Relaxed surfaces of MnCoSi2 (P21)

Miller indices refer to the conventional cell with roughly a = 4.5 Å, b = 4.5 Å, c = 4.5 Å, beta = 90.2°. A slab's termination, or an adsorbate's site, needn't be the most stable one. Unless it was free, the lattice is the bulk crystal's, which may come from another functional.

A (100) slab (6 Co, 6 Mn and 12 Si atoms, net moment 14.5 μB), relaxed in r2SCAN with the first 8 atoms held:
24
Lattice="4.4305 0 0 0 4.4705 0 0 0 26.4585" pbc="T T F"
Co 3.95 1.666 11.627
Si 1.808 0.773 11.708
Si 4.023 3.819 12.523
Co 1.735 2.926 12.605
Mn 2.707 0.676 13.887
Si 0.423 1.65 13.931
Si 2.638 2.982 14.788
Mn 0.492 3.956 14.831
Si 1.651 0.76 7.23
Co 3.889 1.551 7.335
Si 4.031 3.761 7.876
Co 1.758 2.938 8.143
Mn 2.742 0.644 9.385
Si 0.479 1.632 9.462
Si 2.673 2.97 10.304
Mn 0.514 3.928 10.349
Co 3.941 1.695 16.122
Si 1.789 0.809 16.233
Si 3.997 3.86 16.977
Co 1.719 2.975 17.06
Mn 2.717 0.709 18.403
Si 0.438 1.712 18.487
Si 2.745 2.938 19.208
Mn 0.547 4.002 19.361

A (120) slab (12 Co, 12 Mn and 24 Si atoms, net moment 33.5 μB), relaxed in r2SCAN with the first 16 atoms held:
48
Lattice="4.4705 0 0 0.0808 10.0081 0 0 0 24.8307" pbc="T T F"
Si 1.61 1.491 11.113
Mn 0.676 6.425 11.155
Co 1.666 3.848 11.269
Si 0.813 8.893 11.371
Si 2.982 7.263 11.492
Mn 3.916 2.268 11.573
Si 3.819 4.619 11.732
Co 2.966 9.729 11.702
Mn 0.635 0.44 13.141
Si 1.65 5.514 13.099
Co 1.706 7.871 13.256
Si 0.773 2.908 13.357
Si 2.942 1.278 13.478
Mn 3.956 6.291 13.56
Co 2.926 3.744 13.689
Si 3.859 8.643 13.718
Si 1.595 3.442 7.088
Mn 0.788 8.41 7.054
Si 0.638 0.887 7.385
Si 3.036 9.397 7.38
Mn 3.863 4.207 7.463
Co 1.608 5.773 7.452
Si 3.768 6.613 7.689
Co 2.83 1.712 7.825
Si 1.666 7.455 9.105
Mn 0.612 2.422 9.191
Co 1.715 9.807 9.266
Si 0.738 4.854 9.381
Si 2.94 3.263 9.53
Mn 3.959 8.235 9.573
Si 3.781 0.579 9.726
Co 2.94 5.676 9.732
Mn 0.695 4.444 15.146
Si 1.679 9.562 15.106
Co 1.666 1.911 15.251
Si 0.772 6.907 15.34
Si 3.005 5.333 15.431
Mn 3.925 0.308 15.609
Si 3.831 2.708 15.721
Co 2.948 7.836 15.698
Co 1.719 5.835 17.108
Si 1.664 3.539 17.226
Mn 0.767 8.352 17.283
Si 0.785 1.103 17.43
Co 2.977 1.735 17.539
Si 2.949 9.432 17.63
Mn 3.935 4.541 17.709
Si 3.314 7.083 17.958

A (012) slab (12 Co, 12 Mn and 24 Si atoms, net moment 33 μB), relaxed in r2SCAN with the first 16 atoms held:
48
Lattice="4.4872 0 0 -0.0402 9.9248 0 0 0 24.8644" pbc="T T F"
Si 2.685 9.812 11.131
Co 1.809 4.744 11.179
Co 2.798 2.202 11.298
Si 1.883 7.189 11.412
Mn 0.547 0.637 11.64
Si 4.113 5.567 11.553
Si 0.495 2.992 11.738
Mn 4.061 8.045 11.712
Si 2.725 3.843 13.127
Co 1.809 8.7 13.174
Co 2.798 6.158 13.294
Si 1.923 1.22 13.407
Si 4.113 9.522 13.549
Mn 0.547 4.593 13.636
Mn 4.101 2.075 13.708
Si 0.495 6.948 13.733
Si 2.537 1.892 7.085
Co 1.725 6.769 7.399
Si 3.959 7.467 7.377
Si 1.703 9.052 7.422
Mn 0.352 2.684 7.526
Co 2.609 4.175 7.451
Si 0.337 5.044 7.521
Mn 3.981 0.059 7.626
Si 2.693 5.817 9.146
Co 1.769 0.782 9.15
Co 2.804 8.171 9.325
Si 1.845 3.2 9.4
Si 4.075 1.618 9.53
Mn 0.474 6.612 9.603
Mn 4.072 4.085 9.71
Si 0.486 8.956 9.782
Si 2.745 7.84 15.11
Co 1.846 2.719 15.175
Co 2.892 0.231 15.324
Si 1.858 5.148 15.411
Si 4.14 3.561 15.504
Mn 4.072 6.049 15.716
Mn 0.552 8.546 15.658
Si 0.61 0.988 15.834
Co 1.833 6.766 17.044
Co 2.918 4.213 17.199
Si 2.766 1.871 17.254
Si 2.021 9.135 17.436
Si 4.032 7.457 17.644
Mn 0.581 2.678 17.746
Mn 4.256 0.015 17.83
Si 0.59 5.07 17.849

A (001) slab (6 Co, 6 Mn and 12 Si atoms, net moment 14.5 μB), relaxed in r2SCAN:
24
Lattice="4.4305 0 0 0 4.4872 0 0 0 26.4397" pbc="T T F"
Si 2.631 3.796 7.16
Co 1.765 1.613 7.407
Si 4.007 1.828 7.903
Mn 0.466 4.03 8.073
Mn 2.711 0.424 9.339
Si 1.776 2.634 9.49
Si 0.435 0.349 10.332
Co 3.939 2.658 10.341
Co 1.748 1.669 11.588
Si 2.647 3.971 11.689
Si 4.038 1.743 12.501
Mn 0.5 3.908 12.61
Mn 2.715 0.418 13.83
Si 1.822 2.583 13.938
Si 0.432 0.355 14.751
Co 3.963 2.658 14.852
Co 1.723 1.668 16.099
Si 2.65 3.978 16.108
Si 3.991 1.692 16.949
Mn 0.495 3.902 17.101
Mn 2.681 0.296 18.367
Si 1.792 2.498 18.537
Co 3.98 2.713 19.032
Si 0.416 0.53 19.28

A (201) slab (12 Co, 12 Mn and 24 Si atoms, net moment 34 μB), relaxed in r2SCAN:
48
Lattice="4.4305 0 0 0 9.9677 0 0 0 24.9898" pbc="T T F"
Si 2.657 2.237 7.054
Mn 2.672 4.703 7.143
Co 1.754 7.454 7.371
Si 4.011 8.195 7.366
Si 1.66 9.875 7.368
Mn 0.484 3.102 7.483
Si 0.404 5.603 7.59
Co 3.923 0.612 7.912
Si 2.716 6.403 9.131
Co 1.732 1.375 9.24
Mn 2.726 8.762 9.319
Si 1.799 3.795 9.389
Si 4.009 2.179 9.575
Mn 0.518 7.238 9.6
Co 3.973 4.643 9.684
Si 0.465 9.586 9.844
Co 1.75 5.32 11.143
Si 2.639 0.446 11.221
Mn 2.721 2.793 11.356
Si 4.029 6.128 11.535
Si 1.808 7.792 11.46
Mn 0.498 1.265 11.678
Si 0.433 3.59 11.81
Co 3.945 8.632 11.759
Si 2.648 4.419 13.18
Co 1.73 9.344 13.231
Mn 2.713 6.743 13.312
Si 4.023 0.216 13.53
Si 1.813 1.88 13.454
Mn 0.506 5.215 13.634
Co 3.965 2.688 13.847
Si 0.424 7.562 13.769
Si 2.68 8.39 15.146
Co 1.757 3.365 15.306
Mn 2.733 0.77 15.39
Si 1.794 5.83 15.415
Si 4.014 4.213 15.601
Co 3.947 6.633 15.749
Mn 0.511 9.214 15.671
Si 0.501 1.605 15.858
Co 1.707 7.397 17.078
Si 2.619 2.405 17.4
Mn 2.699 4.906 17.507
Co 3.969 0.554 17.618
Si 3.876 8.101 17.622
Si 1.796 9.781 17.624
Mn 0.456 3.305 17.846
Si 0.442 5.771 17.936

A (20-1) slab (12 Co, 12 Mn and 24 Si atoms, net moment 32.3 μB), relaxed in r2SCAN:
48
Lattice="4.4305 0 0 0 10.0399 0 0 0 24.9021" pbc="T T F"
Mn 0.205 9.751 6.953
Si 4.028 4.391 7.241
Si 0.514 7.381 7.328
Co 4.015 2.158 7.523
Si 2.467 8.959 7.511
Si 1.855 1.411 7.572
Mn 2.76 6.407 7.617
Co 1.808 3.714 7.732
Mn 0.539 5.766 9.06
Si 4.063 0.57 9.203
Co 3.932 8.324 9.268
Si 0.46 3.281 9.424
Si 2.67 4.907 9.497
Co 1.768 9.877 9.614
Mn 2.694 2.364 9.772
Si 1.798 7.562 9.762
Si 4.026 6.619 11.068
Mn 0.513 1.724 11.167
Co 3.911 4.282 11.265
Si 0.439 9.316 11.377
Si 2.641 0.822 11.577
Co 1.732 5.872 11.568
Si 1.766 3.547 11.812
Mn 2.718 8.405 11.779
Si 3.981 2.577 13.09
Mn 0.503 7.759 13.123
Co 3.947 0.253 13.334
Si 0.426 5.302 13.325
Si 2.655 6.848 13.525
Co 1.696 1.842 13.637
Mn 2.728 4.4 13.735
Si 1.811 9.545 13.834
Mn 0.479 3.76 15.131
Si 4.013 8.602 15.14
Co 3.984 6.287 15.288
Si 0.455 1.217 15.405
Si 2.675 2.843 15.478
Co 1.717 7.84 15.634
Si 1.848 5.555 15.7
Mn 2.755 0.358 15.842
Co 4.023 2.41 17.17
Si 4.071 4.713 17.33
Mn 0.545 9.757 17.285
Co 1.799 3.966 17.379
Si 0.252 7.206 17.391
Si 2.73 8.783 17.574
Si 1.813 1.733 17.661
Mn 2.42 6.413 17.949

A (110) slab (8 Co, 8 Mn and 16 Si atoms, net moment 20.6 μB), relaxed in r2SCAN with the first 14 atoms held:
32
Lattice="4.4705 0 0 0.0404 6.3057 0 0 0 26.4921" pbc="T T F"
Co 2.926 3.918 10.87
Si 1.65 5.784 10.869
Mn 3.916 0.07 11.55
Co 1.666 1.666 11.76
Si 3.819 2.252 12.441
Mn 0.676 4.148 12.463
Si 2.982 4.837 13.047
Si 0.773 0.116 13.445
Co 2.926 0.805 14.023
Si 1.65 2.671 14.021
Mn 3.956 3.263 14.703
Co 1.706 4.859 14.912
Mn 0.676 1.035 15.616
Si 3.859 5.445 15.594
Si 0.625 0.096 7.257
Si 1.608 2.577 7.69
Co 2.853 0.738 7.848
Mn 3.878 3.202 8.175
Co 1.596 4.742 8.616
Si 3.779 5.398 9.226
Mn 0.62 0.997 9.417
Si 2.943 1.668 9.926
Si 0.745 3.25 10.254
Si 2.987 1.742 16.188
Si 0.817 3.295 16.574
Co 2.992 4.036 17.186
Si 1.675 5.904 17.215
Mn 3.939 0.129 18.015
Co 1.73 1.787 18.011
Si 3.877 2.401 18.766
Mn 1 4.221 18.874
Si 3.244 4.615 19.572

A (011) slab (8 Co, 8 Mn and 16 Si atoms, net moment 21.6 μB), relaxed in r2SCAN with the first 12 atoms held:
32
Lattice="4.4872 0 0 -0.0402 6.2939 0 0 0 26.4868" pbc="T T F"
Mn 0.507 0.715 11.573
Co 2.758 2.308 11.745
Si 0.454 2.918 12.412
Co 1.769 4.756 12.437
Si 4.073 5.418 13.053
Si 1.883 0.708 13.434
Mn 4.061 1.424 13.99
Si 2.685 3.284 13.999
Mn 0.507 3.834 14.72
Co 2.758 5.427 14.892
Co 1.809 1.581 15.584
Si 0.454 6.037 15.559
Si 1.79 0.684 7.17
Mn 4.031 1.395 7.614
Si 2.587 3.323 7.719
Mn 0.388 3.897 8.32
Co 2.712 5.465 8.643
Si 0.444 6.07 9.232
Co 1.75 1.666 9.339
Si 4.045 2.328 9.9
Si 1.828 3.899 10.258
Si 2.691 0.155 10.831
Mn 4.031 4.6 10.849
Si 4.119 2.239 16.158
Si 1.857 3.812 16.555
Mn 4.058 4.539 17.098
Si 2.696 0.158 17.244
Co 2.927 2.356 18.001
Mn 0.485 0.58 18.099
Co 1.742 4.753 18.613
Si 0.624 2.811 18.861
Si 3.937 4.847 19.477
